Relaxed point defects in Na4Mg5Al2SiP8 (P1)

Each is one defect in a periodic cell, named by the atoms that it adds and removes. Nearby atoms may have rearranged, and its site needn't be the most stable one. Unless it was free, the lattice is the bulk crystal's, which may come from another functional.

Al in place of one Na atom (Al7Mg15Na11P24Si3, charge +1, atomic moments summing to 0.4 μB), loosely relaxed in r2SCAN:
60
Lattice="-7.096 -0.03 7.1161 -7.0949 8.2674 -0.0029 -7.0591 -8.2819 -7.1124" pbc="T T T"
P -9.903 -1.047 -5.171
P -13.656 0.939 -5.131
P -10.123 -5.203 -4.919
Mg -11.221 0.948 -4.597
Mg -7.703 -5.163 -4.532
Mg -11.184 -3.034 -4.479
Al -14.734 -1.091 -4.486
Al -6.517 1.099 -2.762
Si -10.084 3.11 -2.752
Al -13.635 1.079 -2.702
Si -10.078 -5.247 -2.632
Mg -13.535 -3.196 -2.556
Mg -17.085 -1.102 -2.616
Mg -6.563 -3.17 -2.496
Mg -9.962 -1.014 -2.525
P -14.617 -0.965 -2.009
P -7.499 -0.883 -1.989
P -11.256 1.245 -1.991
P -7.873 3.017 -2.029
P -11.292 -7.107 -1.901
P -7.869 -5.32 -1.873
P -3.996 -3.304 -1.91
P -10.977 -3.34 -1.697
Na -12.501 -1.137 0.042
Na -5.303 -0.979 0.012
Na -15.954 0.891 0.013
Na -8.824 1.009 -0.015
Na -1.786 0.995 0.049
Na -12.443 3.047 0.013
Na -8.815 5.181 0.033
Na -12.501 -5.217 0.106
Na -15.963 -3.113 0.064
Na -19.478 -1.088 0.067
Na -5.297 3.131 0.074
Al -9.122 -3.196 0.519
P -13.757 5.233 1.719
P -9.883 -1.186 1.768
P -13.694 -3.055 1.936
P -13.647 0.889 1.929
P -6.516 5.261 1.923
P -9.926 7.189 1.873
P -6.562 0.952 1.959
P -10.119 3.015 2.019
P -17.206 3.124 1.994
Mg -11.226 0.855 2.449
Mg -14.77 3.048 2.464
Mg -7.699 3.142 2.506
Mg -11.267 5.176 2.456
Mg -11.351 -3.063 2.646
Al -7.635 -1.053 2.586
Mg -4.142 0.904 2.573
Al -14.762 -1.093 2.659
Si -10.113 3.02 4.317
Al -6.556 1.103 4.394
Mg -13.604 5.07 4.437
Mg -9.976 -1.091 4.534
P -7.524 -0.962 5.039
P -11.266 1.155 5.087
P -7.92 2.978 5.148
P -11.133 4.889 5.116

Si in place of one Na atom (Al6Mg15Na11P24Si4, charge +3), relaxed in r2SCAN:
60
Lattice="-7.096 -0.03 7.1161 -7.0949 8.2674 -0.0029 -7.0591 -8.2819 -7.1124" pbc="T T T"
P -9.877 -1.009 -5.161
P -13.668 0.96 -5.166
P -10.143 -5.114 -4.711
Mg -11.211 -2.955 -4.687
Mg -11.227 0.963 -4.655
Mg -7.697 -5.151 -4.489
Al -14.765 -1.043 -4.521
Al -13.572 1.063 -2.744
Si -10.044 3.164 -2.727
Mg -13.746 -3.173 -2.648
Mg -17.099 -1.074 -2.624
Mg -9.887 -0.984 -2.512
Si -9.935 -5.256 -2.447
Mg -6.591 -3.164 -2.416
P -11.188 1.275 -2.073
P -7.835 3.034 -2.06
P -14.614 -0.95 -2.035
P -7.447 -0.839 -1.994
P -3.978 -3.282 -1.874
P -11.266 -7.088 -1.839
P -7.734 -5.394 -1.841
P -10.463 -3.323 -1.229
Na -8.783 1.022 -0.064
Na -15.922 -3.083 0.048
Na -12.54 -1.188 0.031
Na -19.509 -0.988 0.025
Na -5.294 -0.91 -0.028
Na -15.905 0.855 -0.006
Na -1.78 1.021 0.036
Na -12.43 2.987 -0.03
Na -5.289 3.094 0.032
Na -8.819 5.188 0.025
Na -12.532 -5.172 0.116
Si -9.25 -3.183 0.808
P -6.955 -3.031 1.435
P -9.892 -1.21 1.756
P -9.968 7.228 1.844
P -13.716 -3.056 1.946
P -13.646 0.882 1.893
P -6.531 0.961 1.944
P -6.546 5.28 1.919
P -10.118 3 1.958
P -17.209 3.209 1.972
Mg -11.252 0.862 2.423
Mg -14.757 3.013 2.446
Mg -11.206 5.166 2.415
Mg -7.697 3.114 2.455
Al -7.636 -1.011 2.56
Mg -4.123 0.961 2.615
Mg -11.436 -3.031 2.735
Al -14.731 -1.088 2.678
Al -13.577 1.076 4.318
Si -10.102 3.012 4.26
Al -6.514 1.129 4.386
Mg -13.625 5.074 4.494
Mg -9.954 -1.089 4.581
P -7.488 -0.952 4.987
P -11.229 1.158 5.04
P -11.147 4.887 5.02
P -7.916 2.975 5.127

Si in place of one Na atom (Al6Mg15Na11P24Si4, charge +2, atomic moments summing to 0.5 μB), loosely relaxed in r2SCAN:
60
Lattice="-7.096 -0.03 7.1161 -7.0949 8.2674 -0.0029 -7.0591 -8.2819 -7.1124" pbc="T T T"
P -13.546 -3.005 -5.153
P -9.882 -1.015 -5.177
P -13.659 0.953 -5.149
P -10.126 -5.18 -4.875
Mg -11.227 0.963 -4.639
Mg -7.701 -5.151 -4.531
Mg -11.15 -3 -4.508
Al -14.729 -1.077 -4.485
Al -6.497 1.107 -2.78
Al -13.621 1.091 -2.726
Si -10.058 3.157 -2.739
Si -10.036 -5.255 -2.594
Mg -17.08 -1.101 -2.623
Mg -13.526 -3.175 -2.531
Mg -6.586 -3.156 -2.48
Mg -9.93 -0.971 -2.532
P -14.605 -0.948 -2.016
P -7.48 -0.856 -1.995
P -11.224 1.289 -2.049
P -7.853 3.039 -2.049
P -11.276 -7.1 -1.882
P -7.833 -5.327 -1.876
P -3.992 -3.28 -1.903
P -10.867 -3.329 -1.593
Na -15.953 -3.097 0.047
Na -12.538 -1.13 0.038
Na -5.304 -0.944 0.001
Na -15.925 0.888 -0.012
Na -8.771 1.046 -0.034
Na -1.783 1.018 0.049
Na -12.436 3.04 -0.007
Na -8.799 5.185 0.043
Na -12.546 -5.214 0.095
Na -19.475 -1.083 0.061
Na -5.283 3.153 0.075
Si -9.226 -3.199 0.663
P -9.857 -1.219 1.729
P -13.819 5.247 1.671
P -13.704 -3.044 1.93
P -13.632 0.898 1.907
P -17.2 3.189 1.949
P -9.924 7.195 1.863
P -6.545 0.971 1.96
P -10.094 3.009 1.994
Mg -11.221 0.863 2.435
Mg -11.253 5.168 2.426
Mg -14.756 3.041 2.452
Mg -7.676 3.159 2.516
Al -7.612 -1.021 2.59
Mg -4.128 0.913 2.585
Mg -11.398 -3.033 2.686
Al -14.745 -1.075 2.659
Si -10.091 3.025 4.295
Al -6.535 1.125 4.4
Mg -13.606 5.083 4.432
Mg -9.957 -1.083 4.583
P -7.505 -0.948 5.028
P -11.243 1.159 5.056
P -11.135 4.885 5.076
P -7.906 2.992 5.153

Al in place of one Mg atom (Al13Mg29Na24P48Si6, charge +1), relaxed in r2SCAN:
120
Lattice="7.0822 -8.2825 7.1187 7.0844 8.3122 -7.1192 7.0464 8.2667 14.2282" pbc="T T T"
Al 6.543 7.226 -4.473
Mg 7.677 5.113 -2.599
P 6.247 3.029 -1.955
P 6.642 7.365 -1.995
P 9.951 9.499 -2.007
P 10.153 4.981 -1.883
Na 5.304 1.001 0.013
Na 12.401 1.008 0.024
Na 5.322 5.221 0.015
Na 8.843 3.145 0.101
Na 12.396 5.214 0.071
Na 8.825 7.215 0.082
P 11.392 -1.009 1.907
P 7.599 5.261 1.894
P 11.329 7.243 1.897
P 4.188 -0.938 1.968
P 7.595 0.984 1.989
P 14.811 0.97 2.025
P 3.969 2.965 2.138
P 11.156 3.082 2.088
P 11.1 11.383 2.076
Mg 10.026 0.944 2.549
Mg 6.43 3.141 2.523
Mg 13.577 3.169 2.525
Mg 10 9.225 2.549
Mg 2.93 -3.02 2.6
Al 2.933 0.922 2.649
Mg 10.022 5.238 2.568
Al 6.494 7.222 2.628
Al 13.571 7.251 2.624
Al 6.493 -1 2.662
Al 7.615 1.125 4.42
Si 4.061 3.079 4.445
Si 11.133 3.077 4.385
Si 11.113 11.368 4.377
Mg 7.668 -3.146 4.512
Mg 11.256 -1.012 4.529
Al 14.66 1.13 4.458
Mg 7.67 5.121 4.511
Mg 14.741 5.144 4.515
Mg 11.233 7.26 4.525
Mg 4.177 -1.068 4.601
P 6.635 -0.903 5.131
P 6.628 7.36 5.106
P 13.702 7.377 5.105
P 6.263 -5.262 5.17
P 10.148 -3.296 5.207
P 9.949 1.229 5.182
P 6.251 3.014 5.179
P 13.334 3.024 5.17
P 10.149 4.956 5.209
P 9.934 9.511 5.172
P 13.315 11.306 5.151
Na 12.371 13.504 7.143
Na 8.808 -5.128 7.153
Na 8.845 -1.057 7.186
Na 5.312 0.992 7.211
Na 12.351 0.99 7.189
Na 8.838 3.14 7.22
Na 15.877 3.173 7.236
Na 5.31 5.228 7.174
Na 12.386 5.237 7.174
Na 8.809 7.254 7.175
Na 15.892 7.275 7.175
Na 12.36 9.292 7.167
P 7.616 -3.011 9.011
P 11.331 -1.089 9.031
P 7.601 5.283 9.004
P 14.683 5.293 9.004
P 11.321 7.244 9.019
P 14.677 13.557 9.004
P 7.582 0.953 9.099
P 14.658 0.96 9.09
P 14.651 9.262 9.1
P 11.1 3.07 9.21
P 11.071 11.389 9.2
Mg 6.439 3.148 9.624
Mg 13.52 3.157 9.628
Mg 13.492 11.437 9.622
Mg 10.004 -3.075 9.703
Mg 10.004 0.909 9.67
Mg 10.007 5.243 9.683
Mg 17.09 5.268 9.682
Al 6.478 7.228 9.738
Al 13.563 7.239 9.739
Mg 9.989 9.222 9.658
Mg 17.077 9.249 9.661
Al 7.593 1.103 11.524
Al 14.677 1.116 11.52
Si 11.115 3.064 11.505
Al 14.66 9.404 11.52
Si 11.091 11.363 11.494
Si 18.194 11.371 11.505
Mg 7.653 5.105 11.617
Mg 14.736 5.12 11.619
Mg 11.227 7.253 11.632
Mg 18.311 7.271 11.636
Mg 11.244 -1.04 11.655
P 6.613 7.349 12.224
P 13.695 7.365 12.228
P 10.139 -3.34 12.349
P 9.935 1.207 12.296
P 13.318 3.006 12.274
P 10.134 4.956 12.331
P 17.215 4.974 12.326
P 9.916 9.507 12.294
P 17.003 9.524 12.294
Na 8.8 7.189 14.249
Na 12.363 0.997 14.289
Na 8.815 3.115 14.317
Na 15.891 3.133 14.308
Na 12.372 5.206 14.255
Na 15.895 7.239 14.263
P 11.32 -1.045 16.137
P 14.635 5.324 16.126
P 14.648 0.971 16.217
P 11.094 3.103 16.327
Mg 13.515 3.159 16.745
Mg 17.066 5.278 16.79
Al 14.661 1.105 18.637

Si in place of one Al atom (Al11Mg30Na24P48Si7, charge +1), relaxed in r2SCAN:
120
Lattice="7.0822 -8.2825 7.1187 7.0844 8.3122 -7.1192 7.0464 8.2667 14.2282" pbc="T T T"
Al 6.508 7.267 -4.499
Mg 7.681 5.15 -2.62
P 6.266 3.038 -1.954
P 6.641 7.391 -2.006
P 10.158 4.995 -1.899
P 9.941 9.542 -1.935
Na 5.294 1.022 0.05
Na 12.376 1.037 0.047
Na 5.309 5.22 0.002
Na 12.403 5.253 0.043
Na 8.862 7.251 0.006
Na 8.843 3.124 0.053
P 4.265 -1.026 1.903
P 11.349 -1.01 1.903
P 11.356 7.26 1.912
P 7.597 1.015 1.988
P 14.67 1.01 1.982
P 7.565 5.406 1.954
P 4.036 3.095 2.091
P 11.095 3.14 2.097
P 11.086 11.363 2.087
Mg 2.924 0.941 2.548
Mg 10.022 0.966 2.549
Mg 6.44 3.188 2.538
Mg 13.532 3.201 2.502
Al 6.506 -1.02 2.622
Mg 10.015 5.305 2.604
Al 13.599 7.261 2.63
Mg 10.002 9.202 2.57
Si 6.493 7.249 2.69
Al 7.611 1.131 4.411
Al 14.681 1.147 4.401
Si 4.045 3.072 4.389
Si 11.127 3.101 4.393
Si 11.12 11.377 4.385
Mg 7.68 -3.146 4.504
Mg 4.17 -1.022 4.522
Mg 11.258 -1.006 4.518
Mg 14.755 5.147 4.507
Mg 11.264 7.273 4.544
Mg 7.684 5.095 4.576
P 6.623 7.364 5.022
P 6.634 -0.904 5.106
P 13.723 7.386 5.115
P 13.321 11.311 5.146
P 6.263 -5.259 5.16
P 10.158 -3.294 5.217
P 9.948 1.246 5.186
P 6.245 3.014 5.174
P 13.331 3.045 5.154
P 10.154 4.987 5.234
P 9.944 9.521 5.194
Na 8.791 -1.042 7.121
Na 12.353 1.033 7.129
Na 12.378 13.518 7.147
Na 8.834 -5.138 7.201
Na 5.289 0.982 7.164
Na 8.84 3.132 7.229
Na 15.915 3.176 7.181
Na 5.27 5.15 7.197
Na 12.397 5.237 7.174
Na 8.88 7.24 7.194
Na 15.885 7.255 7.189
Na 12.373 9.3 7.179
P 7.647 -2.984 9.009
P 7.598 5.279 8.987
P 14.686 5.275 9.013
P 11.324 7.245 9.021
P 14.674 13.587 9
P 11.449 -1.036 9.083
P 7.615 0.957 9.099
P 14.653 9.254 9.099
P 14.622 0.88 9.151
P 11.113 3.088 9.205
P 11.097 11.381 9.206
Mg 6.439 3.14 9.619
Mg 13.517 3.153 9.649
Mg 13.517 11.45 9.622
Mg 10.046 -3.032 9.713
Mg 10.033 0.939 9.693
Mg 10.003 5.252 9.686
Mg 17.094 5.263 9.687
Al 6.484 7.23 9.727
Al 13.564 7.233 9.746
Mg 9.995 9.227 9.666
Mg 17.076 9.233 9.664
Al 7.599 1.11 11.526
Si 11.116 3.081 11.505
Al 14.667 9.404 11.522
Si 11.106 11.364 11.501
Si 18.192 11.376 11.498
Al 14.701 1.161 11.581
Mg 7.65 5.11 11.612
Mg 14.75 5.131 11.631
Mg 11.229 7.261 11.644
Mg 18.319 7.274 11.636
Mg 11.208 -1.025 11.718
P 6.618 7.355 12.209
P 13.698 7.366 12.226
P 10.145 -3.324 12.343
P 9.938 1.227 12.307
P 13.321 3.024 12.292
P 10.132 4.958 12.327
P 17.226 4.977 12.329
P 9.921 9.51 12.293
P 17.011 9.518 12.291
Na 12.325 1.056 14.332
Na 8.817 3.13 14.326
Na 15.91 3.163 14.34
Na 12.378 5.231 14.275
Na 8.803 7.228 14.28
Na 15.891 7.261 14.294
P 11.324 -1.056 16.122
P 14.673 5.302 16.119
P 14.655 0.968 16.201
P 11.094 3.079 16.322
Mg 13.517 3.163 16.741
Mg 9.995 5.243 16.797
Mg 17.079 5.262 16.798
Al 14.665 1.113 18.632

Mg in place of one Al atom (Al11Mg31Na24P48Si6, charge -1), relaxed in r2SCAN:
120
Lattice="7.0822 -8.2825 7.1187 7.0844 8.3122 -7.1192 7.0464 8.2667 14.2282" pbc="T T T"
Al 6.517 7.28 -4.442
Mg 7.652 5.107 -2.597
P 6.242 2.993 -1.957
P 6.56 7.256 -1.961
P 10.157 4.989 -1.9
P 10.099 9.538 -1.881
Na 5.313 5.234 0.024
Na 8.804 7.246 0.012
Na 5.267 1.022 0.08
Na 12.406 1.024 0.077
Na 8.852 3.154 0.101
Na 12.39 5.215 0.073
P 4.266 -1.025 1.924
P 11.343 -1.022 1.924
P 14.675 0.979 1.914
P 7.601 5.314 1.878
P 11.34 7.267 1.906
P 7.607 0.983 1.99
P 4.048 3.081 2.107
P 11.106 3.134 2.113
P 11.102 11.396 2.088
Mg 6.466 3.171 2.515
Mg 10.001 9.238 2.533
Al 6.511 -1.035 2.632
Mg 2.9 0.945 2.603
Mg 10.033 0.966 2.572
Mg 13.535 3.135 2.566
Mg 9.999 5.29 2.575
Al 6.474 7.253 2.613
Al 13.58 7.253 2.629
Al 7.623 1.129 4.418
Si 4.101 3.06 4.412
Si 11.112 3.154 4.418
Si 11.11 11.384 4.381
Mg 7.67 -3.172 4.503
Mg 4.207 -1.012 4.549
Mg 11.23 -1.039 4.543
Mg 14.693 1.14 4.527
Mg 14.73 5.148 4.526
Mg 7.649 5.161 4.495
Mg 11.238 7.285 4.526
P 6.674 -0.925 5.115
P 6.601 7.394 5.103
P 13.708 7.405 5.114
P 6.245 -5.272 5.154
P 10.126 -3.344 5.219
P 9.939 1.266 5.193
P 6.306 3.045 5.166
P 13.246 3.148 5.22
P 10.092 5.034 5.22
P 9.927 9.532 5.172
P 13.311 11.324 5.156
Na 12.351 0.995 7.125
Na 12.368 5.23 7.139
Na 8.811 -5.186 7.243
Na 8.835 -1.059 7.186
Na 5.296 0.993 7.153
Na 8.81 3.156 7.188
Na 15.915 3.151 7.189
Na 5.303 5.212 7.151
Na 8.81 7.239 7.158
Na 15.894 7.257 7.168
Na 12.36 9.297 7.169
Na 12.38 13.535 7.18
P 7.602 -3.015 9.03
P 11.315 -1.043 9.026
P 7.594 5.286 9.004
P 14.682 5.299 9.004
P 11.32 7.244 9.018
P 14.665 13.576 9.011
P 7.578 0.967 9.102
P 14.656 0.985 9.089
P 14.646 9.252 9.094
P 11.095 3.096 9.203
P 11.086 11.368 9.196
Mg 6.437 3.153 9.625
Mg 13.515 3.17 9.608
Mg 13.508 11.444 9.625
Mg 10.012 -3.054 9.703
Mg 9.998 0.941 9.663
Mg 9.998 5.256 9.685
Mg 17.084 5.273 9.684
Al 6.472 7.228 9.739
Al 13.559 7.236 9.742
Mg 9.983 9.216 9.66
Mg 17.066 9.239 9.661
Al 7.587 1.121 11.523
Al 14.668 1.135 11.512
Si 11.106 3.082 11.497
Al 14.651 9.391 11.52
Si 11.09 11.34 11.495
Si 18.177 11.374 11.495
Mg 11.218 -1.03 11.645
Mg 7.647 5.115 11.622
Mg 14.732 5.123 11.62
Mg 11.221 7.256 11.645
Mg 18.302 7.278 11.642
P 6.601 7.35 12.213
P 13.689 7.355 12.228
P 10.15 -3.332 12.34
P 9.925 1.232 12.297
P 13.308 3.022 12.268
P 10.125 4.966 12.328
P 17.211 4.985 12.331
P 9.908 9.489 12.282
P 16.993 9.517 12.288
Na 12.352 1.003 14.284
Na 8.806 3.139 14.326
Na 15.896 3.142 14.32
Na 12.354 5.218 14.283
Na 8.783 7.26 14.312
Na 15.894 7.255 14.305
P 11.315 -1.047 16.134
P 14.663 5.277 16.111
P 14.643 0.964 16.207
P 11.078 3.082 16.317
Mg 13.498 3.151 16.738
Mg 9.981 5.253 16.814
Mg 17.067 5.25 16.804
Al 14.652 1.105 18.636

Al in place of one Si atom (Al13Mg30Na24P48Si5, charge -1), relaxed in r2SCAN:
120
Lattice="7.0822 -8.2825 7.1187 7.0844 8.3122 -7.1192 7.0464 8.2667 14.2282" pbc="T T T"
Al 6.496 7.255 -4.49
Mg 7.675 5.139 -2.613
P 6.256 3.032 -1.977
P 6.598 7.35 -2.009
P 10.157 4.979 -1.903
P 9.893 9.441 -1.894
Na 12.409 5.252 0.045
Na 8.823 7.279 0.03
Na 12.397 1.043 0.069
Na 5.267 1.081 0.086
Na 8.807 3.159 0.106
Na 5.279 5.179 0.08
P 4.261 -1.019 1.914
P 11.342 -1.021 1.886
P 7.616 5.299 1.897
P 11.335 7.272 1.893
P 7.601 0.997 1.997
P 14.683 0.983 2
P 4.034 3.104 2
P 11.14 3.111 2.093
P 11.102 11.399 2.079
Mg 13.565 3.181 2.532
Mg 9.995 9.244 2.529
Al 6.502 -1.016 2.633
Mg 2.947 0.981 2.59
Mg 10.025 0.962 2.554
Mg 6.421 3.172 2.561
Mg 10.026 5.271 2.565
Al 6.491 7.24 2.627
Al 13.572 7.269 2.623
Al 7.644 1.147 4.435
Al 14.693 1.094 4.436
Al 4.047 3.093 4.439
Si 11.155 3.095 4.392
Si 11.115 11.388 4.374
Mg 7.666 -3.145 4.501
Mg 4.154 -1.023 4.546
Mg 11.239 -1.022 4.518
Mg 7.7 5.126 4.519
Mg 14.751 5.18 4.526
Mg 11.235 7.288 4.512
P 6.643 -0.904 5.111
P 6.63 7.378 5.11
P 13.684 7.416 5.109
P 13.316 11.335 5.149
P 6.251 -5.26 5.153
P 10.143 -3.31 5.191
P 9.99 1.228 5.182
P 6.37 3.028 5.204
P 13.348 3.025 5.168
P 10.18 4.991 5.211
P 9.926 9.538 5.166
Na 5.272 1.018 7.131
Na 5.294 5.213 7.127
Na 15.928 7.215 7.119
Na 12.348 9.303 7.149
Na 12.374 13.517 7.144
Na 8.877 -5.133 7.225
Na 8.843 -1.055 7.187
Na 12.369 0.997 7.161
Na 8.791 3.147 7.158
Na 15.924 3.17 7.156
Na 12.388 5.227 7.152
Na 8.815 7.254 7.163
P 7.617 -2.986 9.022
P 11.333 -1.033 9.03
P 7.6 5.299 9.002
P 14.68 5.305 9.005
P 11.324 7.256 9.009
P 14.675 13.582 8.995
P 7.582 0.976 9.099
P 14.654 0.988 9.099
P 14.651 9.263 9.081
P 11.098 3.106 9.197
P 11.091 11.379 9.181
Mg 6.441 3.164 9.612
Mg 13.52 3.173 9.617
Mg 13.513 11.452 9.612
Mg 10.034 -3.047 9.733
Mg 10.006 0.948 9.662
Mg 10.004 5.267 9.676
Mg 17.085 5.278 9.674
Al 6.479 7.239 9.739
Al 13.563 7.25 9.732
Mg 9.988 9.228 9.652
Mg 17.068 9.236 9.655
Al 7.587 1.126 11.519
Al 14.666 1.132 11.517
Si 11.11 3.098 11.493
Al 14.657 9.408 11.509
Si 11.1 11.361 11.479
Si 18.179 11.369 11.492
Mg 7.653 5.128 11.615
Mg 14.732 5.136 11.615
Mg 11.226 7.273 11.636
Mg 18.309 7.28 11.641
Mg 11.224 -1.002 11.659
P 6.611 7.365 12.224
P 13.691 7.376 12.219
P 9.929 1.257 12.293
P 13.311 3.03 12.269
P 10.129 4.984 12.322
P 17.21 4.986 12.324
P 9.914 9.51 12.273
P 16.995 9.519 12.287
P 10.095 -3.196 12.382
Na 12.354 1.004 14.279
Na 8.813 3.14 14.314
Na 15.891 3.149 14.313
Na 12.368 5.231 14.268
Na 8.809 7.259 14.305
Na 15.878 7.269 14.3
P 11.326 -1.044 16.14
P 14.658 5.293 16.111
P 14.647 0.975 16.208
P 11.084 3.08 16.314
Mg 13.504 3.163 16.735
Mg 9.997 5.249 16.803
Mg 17.064 5.255 16.785
Al 14.658 1.12 18.633
